Relaxed surfaces of LiAlGe6 (P-1)

Miller indices refer to the conventional cell with roughly a = 7.0 Å, b = 7.0 Å, c = 7.0 Å, alpha = 99.6°, beta = 99.6°, gamma = 99.6°. A slab's termination, or an adsorbate's site, needn't be the most stable one. Unless it was free, the lattice is the bulk crystal's, which may come from another functional.

A (-321) slab (12 Al, 72 Ge and 12 Li atoms), relaxed in r2SCAN+rVV10:
96
Lattice="9.966 0 0 3.3347 16.5099 0 0 0 24.4033" pbc="T T F"
Li 12.812 15.606 5.769
Ge 8.155 1.056 6.85
Ge 1.447 3.288 6.885
Ge 4.638 5.81 6.864
Ge 5.134 8.35 6.891
Ge 12.014 13.331 6.883
Ge 5.337 15.413 6.866
Ge 8.588 10.809 6.97
Li 7.029 12.949 6.96
Ge 9.055 3.211 7.545
Ge 2.267 5.543 7.542
Ge 7.473 8.67 7.546
Al 11.057 11.12 7.472
Ge 7.728 15.533 7.536
Al 5.803 1.037 7.587
Ge 4.365 13.26 7.663
Al 7.83 4.743 9.008
Ge 11.131 7.151 9.025
Ge 2.216 9.476 9.025
Ge 8.65 0.062 9.116
Ge 2.066 2.303 9.108
Ge 5.322 4.767 9.053
Li 3.869 7.097 9.082
Ge 8.624 7.079 9.089
Li 9.544 9.462 9.091
Ge 11.237 14.186 9.105
Ge 4.566 16.411 9.05
Ge 4.53 2.42 9.187
Ge 4.745 9.442 9.182
Ge 8.778 14.076 9.166
Al 5.467 11.766 9.285
Ge 7.942 11.76 9.252
Ge 8.799 3.513 11.043
Li 6.204 3.558 11.139
Al 2.048 5.947 11.13
Ge 11.255 10.573 11.112
Ge 11.995 12.99 11.148
Ge 5.37 15.339 11.142
Al 7.877 15.315 11.15
Ge 5.334 1.146 11.193
Li 0.42 1.173 11.171
Ge 7.824 1.183 11.212
Ge 1.336 3.565 11.159
Ge 4.556 5.865 11.215
Ge 5.415 8.199 11.248
Ge 7.87 8.255 11.196
Ge 4.491 13.023 11.209
Ge 8.696 10.623 11.312
Ge 7.902 4.704 13.092
Ge 2.141 2.305 13.195
Ge 8.728 7.072 13.207
Ge 11.183 7.128 13.155
Ge 2.076 9.463 13.189
Ge 5.296 11.763 13.244
Ge 8.774 14.144 13.191
Li 6.212 14.155 13.232
Ge 11.264 14.182 13.211
Al 8.721 0.012 13.254
Ge 4.603 2.338 13.256
Ge 5.343 4.754 13.291
Al 4.584 9.38 13.273
Li 10.394 11.77 13.265
Ge 4.597 16.498 13.261
Ge 7.799 11.815 13.36
Al 1.165 3.561 15.118
Ge 7.82 1.251 15.237
Ge 8.656 3.567 15.151
Ge 1.886 5.886 15.221
Ge 12.067 12.907 15.216
Ge 5.361 1.142 15.299
Li 7.054 5.866 15.313
Li 2.762 8.231 15.322
Ge 7.974 8.249 15.314
Ge 11.276 10.56 15.35
Ge 4.566 13.024 15.295
Ge 7.948 15.265 15.287
Ge 4.416 5.852 15.379
Ge 5.467 8.176 15.378
Al 8.768 10.585 15.395
Ge 5.4 15.426 15.353
Ge 2.267 2.067 16.74
Al 10.795 14.29 16.816
Al 5.541 4.208 16.932
Ge 9.125 6.658 16.858
Ge 4.365 9.784 16.861
Ge 7.543 12.116 16.858
Ge 12.204 16.304 16.868
Li 9.569 2.379 17.443
Ge 8.01 4.518 17.433
Ge 4.583 1.997 17.521
Ge 1.498 6.977 17.513
Ge 1.994 9.517 17.539
Ge 5.185 12.04 17.518
Ge 4.629 16.424 17.538
Ge 8.443 14.271 17.553
Li 7.12 16.231 18.634

A (21-3) slab (12 Al, 72 Ge and 12 Li atoms), relaxed in r2SCAN+rVV10:
96
Lattice="9.966 0 0 -3.3714 16.4934 0 0 0 24.3445" pbc="T T F"
Li 7.484 8.261 5.762
Li 6.223 3.605 6.629
Ge 4.627 1.551 6.747
Ge 1.288 3.753 6.737
Ge 4.788 8.329 6.736
Ge 8.014 5.885 6.801
Ge -1.205 10.327 6.762
Ge 5.247 12.728 6.782
Ge 8.77 3.483 6.983
Ge 4.43 15 7.32
Ge 2.303 1.621 7.446
Al -2.25 12.472 7.431
Ge 2.483 8.347 7.499
Ge 1.114 10.333 7.5
Al 2.14 15.866 7.467
Ge 5.678 6.21 7.592
Li 0.359 2.513 8.996
Al 1.167 6.902 9.038
Ge -1.399 6.983 9.011
Al 5.36 9.43 8.973
Ge 7.916 9.428 8.981
Ge -1.188 14.109 9.014
Ge 8.684 0.068 9.065
Ge 5.361 2.297 9.099
Ge 7.816 2.431 9.066
Ge 2.144 4.596 9.074
Ge 2.091 11.839 9.15
Ge 4.552 11.827 9.07
Li 6.156 14.086 9.061
Ge 1.295 14.206 9.106
Ge -2.092 16.458 9.053
Ge 4.6 4.67 9.185
Ge -1.326 10.651 11.042
Ge 2.044 1.144 11.109
Al 4.571 1.138 11.138
Al 8.69 3.578 11.134
Ge 7.834 5.901 11.141
Li -0.488 8.185 11.102
Ge 2.121 8.16 11.086
Ge 4.636 8.289 11.092
Ge -2.183 13.008 11.134
Ge 1.244 3.551 11.151
Ge 5.366 5.882 11.227
Ge 1.231 10.53 11.166
Ge 5.292 12.921 11.174
Li 0.377 12.981 11.166
Ge 2.09 15.319 11.202
Ge 4.553 15.304 11.156
Ge 7.86 9.429 13.118
Ge -2.201 16.486 13.142
Ge 8.673 0.008 13.189
Li 2.883 2.331 13.178
Ge 5.444 2.303 13.211
Ge 7.934 2.391 13.171
Ge 2.029 4.782 13.179
Li 3.748 7.127 13.242
Ge 5.392 9.41 13.204
Al 4.536 11.734 13.211
Ge 2.016 11.761 13.194
Al -1.311 14.174 13.207
Ge 1.216 14.167 13.235
Ge 4.586 4.66 13.302
Ge -1.376 7.023 13.252
Ge 1.139 7.151 13.259
Ge 1.965 1.105 15.238
Ge 1.17 3.472 15.195
Ge -1.339 10.642 15.16
Ge -2.1 13.014 15.245
Ge 4.448 1.203 15.331
Li 7.07 1.225 15.283
Ge 8.675 3.484 15.274
Ge 4.66 8.329 15.334
Al 2.093 8.409 15.307
Ge 1.117 10.715 15.27
Li 2.901 12.799 15.349
Ge 5.41 12.88 15.278
Ge 4.542 15.243 15.28
Ge 1.981 15.347 15.292
Ge 5.31 5.883 15.363
Al 7.867 5.881 15.372
Ge 2.147 4.978 16.845
Ge 0.777 6.965 16.846
Ge 7.548 9.102 16.752
Al 5.511 2.839 16.913
Ge 0.957 13.69 16.899
Al -2.251 15.939 16.877
Ge 8.796 0.312 17.025
Ge 4.456 11.828 17.361
Ge 5.212 9.426 17.543
Ge 7.979 2.583 17.562
Ge 4.466 4.985 17.583
Ge 8.438 6.983 17.608
Ge 1.972 11.558 17.607
Ge -1.367 13.761 17.598
Li 7.003 11.706 17.715
Li 5.742 7.05 18.583

A (103) slab (12 Al, 72 Ge and 12 Li atoms), relaxed in r2SCAN+rVV10:
96
Lattice="7.0713 0 0 2.3861 23.2991 0 0 0 24.4127" pbc="T T F"
Li 0.906 4.51 6.035
Ge 7.684 7.099 6.787
Ge 7.754 16.942 6.765
Ge 2.995 20.318 6.78
Ge 3.049 3.237 6.852
Li 5.355 8.666 6.939
Ge 3.162 10.139 6.883
Ge 5.536 3.753 7.031
Ge 5.54 13.636 6.976
Ge 3.029 22.782 7.33
Al 2.672 0.839 7.382
Al 3.399 12.497 7.595
Ge 5.659 15.977 7.591
Ge 7.905 19.274 7.57
Ge 1.029 9.305 7.71
Ge 5.707 6.07 7.82
Al 1.688 6.333 9.027
Ge 1.794 13.747 9.019
Ge 8.714 16.26 9.002
Al 4.003 17.067 9.044
Ge 3.986 19.601 9.022
Ge 6.462 0.534 9.143
Li 4.232 2.336 9.075
Ge 1.932 3.801 9.107
Ge 6.506 12.856 9.101
Ge 6.349 20.443 9.066
Li 8.862 21.273 9.109
Ge 6.462 22.941 9.114
Ge 6.665 3.034 9.189
Ge 4.062 7.158 9.249
Ge 4.132 9.645 9.198
Ge 6.498 10.385 9.256
Ge 7.651 7.135 11.125
Ge 2.882 12.919 11.117
Li 7.698 14.577 11.14
Ge 5.311 16.208 11.051
Ge 7.668 17.127 11.107
Li 5.291 18.758 11.147
Ge 7.742 19.618 11.117
Ge 2.943 0.491 11.156
Ge 2.981 2.983 11.227
Ge 5.357 3.778 11.225
Ge 5.299 6.264 11.228
Al 2.949 10.403 11.229
Ge 5.256 13.718 11.154
Ge 3.027 20.455 11.213
Al 2.986 22.971 11.201
Ge 7.663 9.635 11.284
Ge 4.129 17.099 13.128
Ge 6.425 0.451 13.186
Al 1.735 3.762 13.212
Ge 1.693 6.279 13.199
Al 1.771 16.331 13.184
Ge 6.492 20.469 13.185
Ge 6.435 22.955 13.188
Ge 6.463 2.943 13.257
Ge 4.049 7.116 13.295
Li 6.501 7.975 13.266
Ge 4.124 9.607 13.306
Li 4.094 12.156 13.273
Ge 6.535 13.015 13.258
Ge 1.838 13.814 13.296
Ge 4.141 19.599 13.287
Ge 6.481 10.525 13.362
Ge 2.741 0.4 15.224
Ge 5.294 16.348 15.156
Ge 7.66 17.089 15.215
Ge 7.73 19.575 15.163
Li 5.174 1.099 15.338
Ge 2.943 2.9 15.27
Ge 5.33 3.793 15.298
Li 2.929 5.46 15.304
Ge 5.442 6.29 15.346
Ge 5.286 13.878 15.312
Ge 2.788 22.932 15.306
Ge 0.735 7.133 15.39
Al 7.789 9.667 15.369
Ge 3.078 10.473 15.41
Ge 2.927 12.987 15.394
Al 3.033 20.401 15.386
Ge 6.085 20.663 16.593
Ge 3.692 17.428 16.703
Ge 3.887 7.46 16.843
Ge 6.132 10.756 16.822
Al 8.393 14.237 16.818
Al 6.734 2.595 17.031
Ge 1.692 3.951 17.082
Ge 6.252 13.097 17.437
Ge 6.256 22.98 17.382
Ge 8.63 16.594 17.53
Li 6.437 18.067 17.473
Ge 6.357 0.197 17.56
Ge 1.726 6.416 17.633
Ge 4.038 9.791 17.648
Ge 4.108 19.634 17.626
Li 3.815 22.223 18.378

A (-111) slab (6 Al, 36 Ge and 6 Li atoms), relaxed in r2SCAN+rVV10:
48
Lattice="9.103 0 0 -2.6913 8.6993 0 0 0 26.3475" pbc="T T F"
Li 4.342 8.444 7.134
Ge 5.4 5.954 7.233
Ge 2.081 1.142 7.543
Ge 7.276 2.239 7.827
Ge 0.456 2.973 7.79
Ge -2.166 7.905 8.365
Ge 3.359 6.199 8.517
Al 5.492 3.777 8.766
Al 1.103 5.116 8.872
Ge 3.645 2.083 9.388
Ge 8.076 0.729 9.673
Ge -0.866 6.432 9.914
Li 1.724 0.547 10.285
Ge 3.624 7.839 10.334
Ge 1.877 3.355 10.62
Ge 6.425 4.895 10.793
Ge 4.453 0.471 11.174
Ge 0.008 1.945 11.626
Li 0.004 4.777 11.654
Ge 4.607 6.191 11.92
Ge 0.01 7.615 12.007
Ge 7.201 3.272 12.49
Ge 2.742 4.63 12.619
Al 5.387 1.717 13.125
Al 0.989 0.286 13.222
Ge 0.943 6.072 13.728
Ge 5.587 7.43 13.857
Ge 3.675 3.087 14.34
Ge -0.922 4.511 14.428
Ge 6.369 0.058 14.722
Li 3.681 5.925 14.693
Ge 1.923 1.532 15.174
Ge 6.363 5.807 15.554
Ge 1.808 7.347 15.728
Ge 0.061 2.863 16.014
Li 4.652 1.456 16.062
Ge 4.551 4.27 16.433
Ge 7.403 1.274 16.674
Ge 0.04 8.62 16.959
Al 2.582 5.586 17.475
Al -1.807 6.925 17.581
Ge 0.326 4.503 17.831
Ge 5.851 2.797 17.982
Ge 5.512 8.463 18.52
Ge 3.229 7.729 18.557
Ge 4.295 0.861 18.804
Ge 7.388 4.748 19.114
Li -0.657 2.258 19.213

A (1-32) slab (12 Al, 72 Ge and 12 Li atoms), relaxed in r2SCAN+rVV10:
96
Lattice="9.966 0 0 -3.26 16.5007 0 0 0 24.3828" pbc="T T F"
Li -0.74 11.789 5.776
Li 7.169 4.971 6.436
Ge 8.15 2.555 6.692
Ge 1.389 0.132 6.798
Ge 8.551 7.148 6.823
Ge 1.916 11.513 6.79
Ge 1.861 4.587 6.913
Ge -1.81 9.631 6.891
Ge -1.446 14.108 6.88
Ge 4.332 4.494 7.37
Ge 5.752 9.757 7.365
Ge 4.301 11.628 7.412
Ge 8.971 0.422 7.492
Al 5.8 2.506 7.559
Ge 0.862 6.827 7.584
Al 0.901 13.711 7.562
Ge 8.673 3.53 9.004
Ge 5.529 5.949 8.99
Ge 1.257 10.729 9.05
Li -2.68 15.328 9.03
Ge 4.578 15.337 9.05
Ge 2.002 1.165 9.082
Ge 1.201 3.504 9.126
Li 2.901 5.891 9.1
Ge 8.04 5.95 9.053
Al 4.597 8.314 9.06
Ge 2.077 8.354 9.085
Ge -1.925 12.94 9.077
Ge 2.072 15.312 9.066
Ge 4.474 1.167 9.19
Ge -1.306 10.582 9.153
Al 5.49 12.967 9.176
Ge 8.822 0.057 11.096
Al 7.911 2.416 11.087
Ge 4.597 4.779 11.08
Li 0.438 9.429 11.139
Ge 5.355 9.448 11.143
Ge 1.343 0.011 11.208
Ge 5.387 2.407 11.156
Ge 2.031 4.65 11.218
Al -1.254 7.034 11.177
Ge 1.275 7.018 11.155
Ge 7.842 9.404 11.196
Ge 2.097 11.795 11.174
Ge 4.561 11.827 11.205
Ge -1.185 14.121 11.154
Ge 1.285 14.15 11.176
Li 2.983 16.487 11.16
Ge 4.58 1.141 13.227
Ge 8.623 3.537 13.174
Li 3.723 3.561 13.222
Ge 5.421 5.899 13.207
Ge 7.891 5.928 13.229
Ge 2.145 8.222 13.177
Ge 4.609 8.253 13.209
Ge -1.136 10.644 13.187
Ge 1.351 10.6 13.24
Li 6.268 10.619 13.244
Al -2.006 13.015 13.206
Ge 5.431 13.03 13.228
Ge 4.675 15.398 13.165
Al 2.055 1.131 13.296
Ge 1.144 3.49 13.287
Ge 2.109 15.269 13.303
Ge 5.493 2.38 15.193
Al 1.216 7.081 15.207
Ge 8.012 9.467 15.229
Ge 8.766 0.044 15.257
Ge 7.964 2.383 15.3
Ge 2.128 4.711 15.333
Ge 4.634 4.737 15.317
Ge -1.335 7.108 15.306
Ge 5.449 9.32 15.333
Al 2.109 11.734 15.323
Ge 4.629 11.694 15.298
Ge -1.333 14.098 15.33
Li 3.805 14.158 15.283
Ge 1.293 0.018 15.378
Li -0.58 4.721 15.353
Ge 1.177 14.099 15.392
Al 4.166 1.042 16.824
Al 5.805 6.338 16.82
Ge 5.845 13.222 16.798
Ge 0.995 3.126 16.891
Ge 2.405 8.421 16.971
Ge 0.954 10.292 17.018
Ge 2.374 15.555 17.013
Ge 8.152 5.94 17.503
Ge -1.45 10.418 17.492
Ge 4.845 15.461 17.47
Ge 8.577 3.416 17.585
Ge 4.79 8.535 17.593
Ge -1.845 12.9 17.56
Ge 1.816 0.993 17.691
Li -0.463 15.078 17.947
Li 7.446 8.259 18.606

A (2-11) slab (8 Al, 48 Ge and 8 Li atoms), relaxed in r2SCAN+rVV10:
64
Lattice="9.1292 0 0 1.8555 12.775 0 0 0 24.2806" pbc="T T F"
Li 3.738 5.321 5.974
Ge 4.671 2.921 6.901
Ge 2.24 7.224 6.889
Ge 8.565 10.234 7.014
Ge 4.191 10.557 7.357
Ge 9.576 12.385 7.749
Al 1.178 5.077 7.794
Ge 5.635 5.093 7.883
Li 3.539 0.501 8.038
Al 6.295 1.565 8.347
Ge 6.424 10.709 8.338
Ge 4.18 6.95 8.44
Ge 10.067 8.706 8.401
Ge 2.706 3.236 8.543
Ge 7.978 5.071 8.613
Ge 2.762 12.197 8.631
Al 5.36 8.728 9.786
Ge 9.042 6.987 9.932
Li 8.163 9.619 9.872
Ge 7.383 12.401 9.914
Ge 1.767 1.388 10
Ge 7.333 3.084 9.983
Ge 3.715 4.966 10.044
Ge 1.885 10.366 10.108
Al 1.842 6.068 11.347
Ge 3.725 0.503 11.378
Ge 5.527 4.072 11.428
Li 8.169 5.078 11.371
Ge 7.142 7.775 11.395
Ge 9.137 11.4 11.435
Ge 9.064 2.266 11.489
Ge 3.777 9.626 11.48
Ge 0.942 4.193 12.792
Ge 2.724 7.834 12.845
Ge 8.083 9.608 12.801
Al 8.163 0.391 12.934
Li 1.837 1.381 12.91
Ge 4.479 2.387 12.853
Ge 6.281 5.956 12.902
Ge 4.718 11.459 12.886
Ge 6.291 1.493 14.237
Ge 9.975 8.868 14.172
Ge 2.672 3.375 14.298
Ge 8.238 5.071 14.281
Ge 2.818 12.247 14.349
Ge 4.478 6.833 14.367
Li 3.698 9.615 14.408
Al 6.501 10.506 14.495
Ge 9.099 7.037 15.649
Ge 2.027 1.388 15.668
Ge 7.299 3.223 15.738
Ge 7.68 12.284 15.84
Al 3.71 4.894 15.934
Ge 5.437 8.525 15.942
Ge 1.794 10.528 15.879
Li 6.467 5.958 16.242
Ge 4.37 1.366 16.397
Al 8.827 1.383 16.486
Ge 2.285 6.849 16.532
Ge 7.67 8.677 16.924
Ge 3.296 9 17.267
Ge 5.334 3.538 17.38
Ge 9.621 12.01 17.391
Li 6.268 1.138 18.306

A (031) slab (12 Al, 72 Ge and 12 Li atoms), relaxed in r2SCAN+rVV10:
96
Lattice="7.0527 0 0 2.4097 23.3435 0 0 0 24.4622" pbc="T T F"
Li 0.436 2.4 5.933
Li 5.38 10.876 5.974
Ge 2.964 10.252 6.838
Ge 5.374 13.435 6.836
Ge 7.495 19.754 6.831
Ge 2.871 3.031 6.932
Ge 5.351 3.631 6.941
Ge 2.869 23.243 6.886
Ge 7.584 9.779 7.009
Ge 7.409 17.324 7.441
Ge 5.473 6.058 7.488
Ge 3.178 12.519 7.542
Al 2.671 20.855 7.515
Ge 7.453 7.414 7.621
Al 5.48 15.788 7.557
Ge 2.647 0.711 7.662
Ge 6.451 12.908 9.009
Ge 6.496 0.462 9.118
Ge 1.672 3.636 9.13
Li 4.048 4.501 9.107
Ge 4.018 7.207 9.119
Al 4.062 9.74 9.076
Al 1.758 13.777 9.133
Li 8.836 18.785 9.102
Ge 4.217 19.646 9.088
Ge 6.59 20.391 9.084
Ge 6.377 2.977 9.216
Ge 1.761 6.14 9.165
Ge 6.481 10.361 9.199
Ge 1.759 16.247 9.18
Ge 4.135 17.141 9.184
Ge 6.589 22.914 9.185
Ge 5.266 6.289 11.109
Ge 5.342 13.752 11.127
Ge 2.874 0.472 11.16
Al 7.657 7.08 11.194
Ge 7.686 9.553 11.22
Ge 2.963 10.465 11.197
Li 7.631 12.095 11.183
Ge 2.987 12.955 11.184
Ge 5.277 16.29 11.225
Ge 2.91 20.435 11.162
Li 5.32 21.266 11.191
Ge 2.946 22.937 11.153
Al 2.856 2.957 11.252
Ge 5.243 3.758 11.291
Ge 7.638 17.081 11.259
Ge 7.62 19.598 11.288
Al 6.471 0.395 13.21
Ge 4.116 7.096 13.174
Ge 4.099 9.613 13.204
Ge 6.459 10.405 13.237
Ge 4.051 17.141 13.242
Ge 6.494 22.937 13.171
Ge 6.452 2.879 13.302
Ge 1.738 3.758 13.309
Li 6.416 5.428 13.271
Ge 1.773 6.259 13.3
Ge 6.395 12.943 13.335
Ge 1.696 13.74 13.278
Li 4.105 14.599 13.279
Ge 1.721 16.23 13.265
Al 4.08 19.615 13.268
Ge 6.47 20.406 13.353
Ge 2.949 0.374 15.246
Ge 2.831 2.889 15.344
Ge 5.147 3.78 15.277
Ge 7.601 9.554 15.278
Ge 2.925 10.447 15.282
Al 2.925 12.918 15.329
Ge 5.255 16.333 15.264
Ge 7.718 19.488 15.343
Ge 2.922 20.554 15.297
Ge 3.011 23.059 15.332
Ge 5.146 6.304 15.378
Ge 7.519 7.049 15.374
Li 2.9 7.909 15.36
Al 7.674 16.955 15.387
Li 7.688 22.193 15.355
Ge 5.285 13.787 15.454
Ge 6.68 2.64 16.8
Ge 4.283 19.281 16.841
Al 2.013 5.84 16.947
Al 6.257 10.907 16.905
Ge 1.505 14.176 16.92
Ge 4.328 9.371 17.021
Ge 6.263 20.637 16.974
Ge 6.456 0.32 17.531
Ge 4.153 16.916 17.453
Ge 6.385 23.064 17.522
Ge 1.815 3.452 17.576
Ge 4.242 6.94 17.631
Ge 6.362 13.26 17.626
Ge 1.72 16.443 17.624
Li 1.838 0.951 18.529
Li 6.356 15.819 18.488

A (010) slab (8 Al, 48 Ge and 8 Li atoms), relaxed in r2SCAN+rVV10 with the first 22 atoms held:
64
Lattice="7.0754 0 0 -2.3939 13.9008 0 0 0 27.7139" pbc="T T F"
Ge 0.581 0.762 11.932
Ge -0.616 7.713 11.932
Ge 0.564 5.532 12.103
Ge -0.633 12.483 12.103
Li 1.769 3.324 12.356
Li 0.572 10.275 12.356
Ge 2.927 5.913 12.786
Ge 1.73 12.863 12.786
Ge 4.181 3.766 13.051
Ge 2.984 10.717 13.051
Al -0.592 4.154 13.857
Al -1.789 11.105 13.857
Ge 0.546 1.931 14.151
Ge -0.651 8.881 14.151
Ge 2.999 2.31 14.694
Ge 1.802 9.261 14.694
Al 4.137 0.087 14.988
Al 2.94 7.037 14.988
Ge 6.44 0.475 15.794
Ge 5.243 7.425 15.794
Ge -0.579 5.279 16.059
Ge -1.776 12.229 16.059
Ge 5.483 7.295 6.869
Ge 6.106 1.38 7.435
Al 3.528 8.808 7.712
Ge 1.546 1.2 7.802
Ge 0.933 8.036 7.836
Al 0.395 13.084 8.546
Ge 4.416 5.799 8.645
Al 1.983 5.883 8.657
Ge 2.82 13.209 8.814
Ge 5.532 3.5 9.072
Ge 3.967 10.909 9.071
Li -0.482 6.606 9.568
Li -1.992 13.573 9.634
Ge 0.669 4.203 9.939
Ge -0.704 11.213 9.858
Ge 1.909 2.032 10.083
Ge 0.611 9.056 10.09
Ge 4.223 2.506 10.924
Ge 2.961 9.473 10.889
Ge 4.124 7.166 11.001
Ge 5.291 0.308 11.127
Li 1.763 0.977 16.565
Li 0.612 7.918 16.616
Ge 1.793 5.637 16.725
Ge 0.579 12.654 16.811
Ge 2.891 3.473 16.891
Ge 1.748 10.415 16.972
Ge 5.202 3.931 17.669
Ge 4.126 10.897 17.793
Ge 6.396 1.739 17.94
Ge 5.438 8.727 18.004
Ge 1.597 2.401 18.79
Ge 1.888 6.856 19.001
Ge 0.698 9.167 18.981
Ge 4.334 6.837 19.139
Ge 0.053 13.775 19.12
Al 0.629 4.768 19.504
Li 1.824 11.592 19.489
Ge 5.285 0.282 19.675
Ge 4.673 12.458 19.779
Ge 5.251 4.773 20.062
Li 3.92 2.492 20.257

A (010) slab (8 Al, 48 Ge and 8 Li atoms), relaxed in r2SCAN+rVV10 with the first 22 atoms held:
64
Lattice="7.0754 0 0 -2.3939 13.9008 0 0 0 27.7139" pbc="T T F"
Ge 0.581 0.762 11.932
Ge -0.616 7.713 11.932
Ge 0.564 5.532 12.103
Ge -0.633 12.483 12.103
Li 1.769 3.324 12.356
Li 0.572 10.275 12.356
Ge 2.927 5.913 12.786
Ge 1.73 12.863 12.786
Ge 4.181 3.766 13.051
Ge 2.984 10.717 13.051
Al -0.592 4.154 13.857
Al -1.789 11.105 13.857
Ge 0.546 1.931 14.151
Ge -0.651 8.881 14.151
Ge 2.999 2.31 14.694
Ge 1.802 9.261 14.694
Al 4.137 0.087 14.988
Al 2.94 7.037 14.988
Ge 6.44 0.475 15.794
Ge 5.243 7.425 15.794
Ge -0.579 5.279 16.059
Ge -1.776 12.229 16.059
Ge 5.48 7.292 6.871
Ge 6.098 1.383 7.444
Al 3.525 8.806 7.711
Ge 1.53 1.194 7.812
Ge 0.932 8.041 7.833
Al 0.389 13.078 8.544
Ge 4.414 5.799 8.647
Al 1.982 5.887 8.654
Ge 2.811 13.206 8.819
Ge 5.534 3.504 9.078
Ge 3.966 10.907 9.07
Li -0.482 6.609 9.564
Li -2 13.564 9.639
Ge 0.672 4.206 9.939
Ge -0.705 11.21 9.851
Ge 1.91 2.034 10.087
Ge 0.612 9.054 10.09
Ge 4.221 2.506 10.925
Ge 2.96 9.472 10.889
Ge 4.125 7.167 11.002
Ge 5.293 0.312 11.132
Li 1.767 0.98 16.568
Li 0.611 7.917 16.611
Ge 1.791 5.639 16.723
Ge 0.583 12.657 16.816
Ge 2.892 3.478 16.886
Ge 1.736 10.413 16.97
Ge 5.196 3.944 17.672
Ge 4.118 10.873 17.771
Ge 6.406 1.757 17.931
Ge 5.44 8.715 18.005
Ge 1.603 2.409 18.79
Ge 1.888 6.854 18.999
Ge 0.697 9.164 18.981
Ge 4.333 6.83 19.145
Ge 0.065 13.785 19.131
Al 0.63 4.769 19.506
Li 1.819 11.588 19.484
Ge 5.275 0.269 19.612
Ge 4.66 12.491 19.688
Ge 5.254 4.771 20.071
Li 3.934 2.486 20.236

A (310) slab (12 Al, 72 Ge and 12 Li atoms), relaxed in r2SCAN+rVV10:
96
Lattice="7.0754 0 0 2.3483 23.3392 0 0 0 24.3626" pbc="T T F"
Li 5.562 1.177 6.437
Li 7.198 12.179 6.415
Ge 7.794 17.08 6.736
Ge 3.128 0.374 6.826
Ge 5.139 6.268 6.799
Ge 2.582 12.962 6.796
Ge 3.195 20.191 6.815
Ge 7.5 9.642 6.868
Ge 5.379 3.74 6.99
Ge 5.602 16.178 7.384
Ge 7.221 7.276 7.511
Ge 2.565 10.657 7.641
Al 4.72 13.9 7.582
Ge 8.065 19.406 7.552
Al 3.405 22.556 7.591
Ge 3.27 2.703 7.666
Al 4.145 7.122 9.032
Al 1.691 16.241 8.994
Ge 6.502 0.327 9.136
Ge 6.421 2.784 9.12
Ge 1.664 3.804 9.131
Li 6.355 5.322 9.061
Ge 1.776 6.295 9.108
Ge 4.148 9.6 9.14
Ge 6.505 10.418 9.051
Ge 6.454 12.932 9.124
Ge 1.744 13.732 9.098
Ge 4.033 17.108 9.08
Li 6.456 17.944 9.091
Ge 4.102 19.645 9.095
Ge 6.489 20.523 9.109
Ge 6.412 23.036 9.051
Ge 2.923 2.965 11.116
Ge 5.292 3.733 11.14
Al 7.63 9.532 11.113
Ge 2.863 10.42 11.144
Li 5.282 11.242 11.132
Ge 5.253 13.846 11.15
Ge 5.225 16.349 11.147
Ge 7.685 16.982 11.149
Li 7.631 22.098 11.147
Al 2.949 0.487 11.176
Ge 5.235 6.271 11.154
Ge 7.608 7.06 11.167
Ge 2.891 12.928 11.153
Ge 7.671 19.498 11.186
Ge 2.953 20.404 11.172
Ge 2.996 22.902 11.199
Ge 6.456 0.365 13.246
Al 6.429 2.843 13.187
Ge 1.655 3.767 13.164
Li 4.096 4.571 13.215
Ge 1.698 6.265 13.191
Ge 4.056 7.171 13.177
Ge 4.042 9.687 13.214
Ge 6.502 10.32 13.216
Ge 6.474 12.823 13.213
Ge 1.761 13.741 13.21
Li 6.444 15.427 13.23
Ge 1.788 16.249 13.219
Al 4.097 17.137 13.249
Ge 4.119 19.609 13.196
Ge 6.492 20.398 13.209
Ge 6.434 22.936 13.223
Ge 2.957 0.546 15.243
Ge 2.877 3.003 15.227
Ge 5.272 13.737 15.238
Ge 7.579 17.069 15.223
Ge 2.987 22.865 15.232
Ge 5.314 3.633 15.311
Ge 5.237 6.146 15.254
Ge 7.624 7.024 15.268
Li 5.27 8.725 15.272
Ge 7.694 9.561 15.282
Ge 2.908 12.937 15.265
Ge 5.221 16.251 15.312
Al 7.581 19.547 15.331
Ge 2.876 20.374 15.254
Li 5.371 21.347 15.301
Al 2.96 10.428 15.369
Ge 6.108 0.626 16.697
Ge 2.086 16.012 16.722
Al 1.246 4.113 16.772
Ge 3.662 7.263 16.81
Al 7.007 12.769 16.781
Ge 4.506 19.393 16.852
Ge 6.125 10.491 16.978
Ge 6.348 22.929 17.373
Ge 6.25 2.956 17.537
Ge 1.456 6.478 17.547
Ge 4.226 17.027 17.495
Ge 3.933 9.589 17.627
Ge 2.069 13.706 17.566
Ge 6.588 20.401 17.564
Li 3.816 2.153 17.926
Li 4.528 14.49 17.948
